Relaxed structures from a DFT study of cyclo[CCCH2CHCCHCHCH2] adsorbed on Rh(211)

They can include metastable forms and reference structures, such as a clean host or a free molecule. Learned potentials proposed many of the starting structures, and made any amorphous part.

A slab (C8H7Rh72), relaxed in rev-vdW-DF2 with the first 36 atoms held:
87
Lattice="10.4379 0 0 -2.0876 10.227 0 0 0 25" pbc="T T F"
Rh 9.394 0.852 6
Rh 7.307 2.557 6
Rh 5.219 4.261 6
Rh 3.131 5.966 6
Rh 1.044 7.67 6
Rh -1.044 9.375 6
Rh 3.479 0 6.778
Rh 1.392 1.704 6.778
Rh -0.696 3.409 6.778
Rh 7.654 5.114 6.778
Rh 5.567 6.818 6.778
Rh 3.479 8.523 6.778
Rh 5.915 0.852 7.556
Rh 3.827 2.557 7.556
Rh 1.74 4.261 7.556
Rh -0.348 5.966 7.556
Rh 8.002 7.67 7.556
Rh 5.915 9.375 7.556
Rh 0 0 8.334
Rh 8.35 1.704 8.334
Rh 6.263 3.409 8.334
Rh 4.175 5.114 8.334
Rh 2.088 6.818 8.334
Rh 0 8.523 8.334
Rh 2.436 0.852 9.112
Rh 0.348 2.557 9.112
Rh 8.698 4.261 9.112
Rh 6.611 5.966 9.112
Rh 4.523 7.67 9.112
Rh 2.436 9.375 9.112
Rh 6.959 0 9.89
Rh 4.871 1.704 9.89
Rh 2.783 3.409 9.89
Rh 0.696 5.114 9.89
Rh -1.392 6.818 9.89
Rh 6.959 8.523 9.89
Rh 9.383 0.846 10.648
Rh -1.054 9.361 10.646
Rh 7.302 2.551 10.655
Rh 5.213 4.259 10.662
Rh 3.124 5.96 10.664
Rh 1.039 7.657 10.651
Rh 1.364 1.673 11.418
Rh 9.732 3.378 11.429
Rh 7.651 5.099 11.399
Rh 5.551 6.813 11.402
Rh 3.448 8.509 11.435
Rh 1.382 10.185 11.408
Rh 5.904 0.854 12.18
Rh 3.839 2.579 12.154
Rh 1.738 4.249 12.187
Rh -0.343 5.956 12.18
Rh 7.999 7.666 12.163
Rh 5.905 9.376 12.178
Rh 8.339 1.692 13.016
Rh 6.267 3.425 13.028
Rh 4.179 5.122 13.043
Rh 2.072 6.809 13.031
Rh 10.429 0.004 13.085
Rh 0.004 8.533 13.086
Rh 2.459 0.905 13.658
Rh 8.69 4.238 13.709
Rh 6.599 5.949 13.72
Rh 4.489 7.661 13.713
Rh 0.31 2.536 13.864
Rh 2.409 9.35 13.888
Rh 4.917 1.685 14.433
Rh 0.656 5.092 14.429
Rh 9.019 6.799 14.418
Rh 6.936 8.485 14.417
Rh 4.857 10.178 14.418
Rh 2.743 3.377 14.477
C -0.71 8.668 15.03
C -1.837 9.558 15.039
C 2.231 1.702 15.572
C 3.393 0.864 15.839
C 0.788 1.693 15.807
C 1.505 9.634 15.895
C 0.043 0.386 16.107
C 0.352 8.659 16.115
H 9.409 0.631 16.185
H 0.793 7.65 16.174
H 4.279 1.432 16.297
H 0.449 2.509 16.468
H 2.378 9.37 16.51
H -0.117 8.861 17.101
H -1.728 10.222 17.097

A slab (C8H7Rh72), relaxed in rev-vdW-DF2 with the first 36 atoms held:
87
Lattice="10.4379 0 0 -2.0876 10.227 0 0 0 25" pbc="T T F"
Rh 9.394 0.852 6
Rh 7.307 2.557 6
Rh 5.219 4.261 6
Rh 3.131 5.966 6
Rh 1.044 7.67 6
Rh -1.044 9.375 6
Rh 3.479 0 6.778
Rh 1.392 1.704 6.778
Rh -0.696 3.409 6.778
Rh 7.654 5.114 6.778
Rh 5.567 6.818 6.778
Rh 3.479 8.523 6.778
Rh 5.915 0.852 7.556
Rh 3.827 2.557 7.556
Rh 1.74 4.261 7.556
Rh -0.348 5.966 7.556
Rh 8.002 7.67 7.556
Rh 5.915 9.375 7.556
Rh 0 0 8.334
Rh 8.35 1.704 8.334
Rh 6.263 3.409 8.334
Rh 4.175 5.114 8.334
Rh 2.088 6.818 8.334
Rh 0 8.523 8.334
Rh 2.436 0.852 9.112
Rh 0.348 2.557 9.112
Rh 8.698 4.261 9.112
Rh 6.611 5.966 9.112
Rh 4.523 7.67 9.112
Rh 2.436 9.375 9.112
Rh 6.959 0 9.89
Rh 4.871 1.704 9.89
Rh 2.783 3.409 9.89
Rh 0.696 5.114 9.89
Rh -1.392 6.818 9.89
Rh 6.959 8.523 9.89
Rh 3.131 5.943 10.641
Rh 1.035 7.661 10.647
Rh -1.056 9.37 10.646
Rh 9.381 0.849 10.65
Rh 7.302 2.552 10.661
Rh 5.21 4.238 10.668
Rh 1.375 1.692 11.392
Rh 9.736 3.405 11.39
Rh 7.636 5.102 11.404
Rh 5.545 6.791 11.417
Rh 3.463 8.488 11.41
Rh 1.372 10.213 11.396
Rh 5.911 0.864 12.185
Rh 3.853 2.539 12.231
Rh 1.742 4.264 12.197
Rh -0.356 5.97 12.183
Rh 8.016 7.684 12.174
Rh 5.9 9.37 12.166
Rh 10.421 0.001 13.024
Rh 8.354 1.729 13.024
Rh 6.257 3.386 13.05
Rh 4.192 5.089 13.014
Rh 2.128 6.776 13.046
Rh 0.006 8.545 13.098
Rh 2.339 0.904 13.665
Rh 0.311 2.576 13.704
Rh 8.703 4.252 13.715
Rh 6.623 5.958 13.705
Rh 4.555 7.601 13.824
Rh 2.471 9.299 13.759
Rh 2.722 3.374 14.438
Rh 8.982 6.775 14.438
Rh 6.969 8.48 14.41
Rh 4.885 10.166 14.409
Rh 0.679 5.201 14.465
Rh 4.654 1.516 14.645
C 0.932 8.379 14.912
C 1.539 7.063 15.034
C 3.531 9.228 15.557
C 3.824 7.813 15.814
H -0.425 9.73 15.909
H 2.968 5.854 16.145
C 2.616 6.899 16.101
C 0.599 9.347 16.06
C 5.046 0.122 16.31
C 3.636 0.315 16.297
H 4.662 7.623 16.505
H 3.227 1.048 17
H 0.571 8.784 17.018
H 5.663 0.645 17.054
H 2.192 7.147 17.098
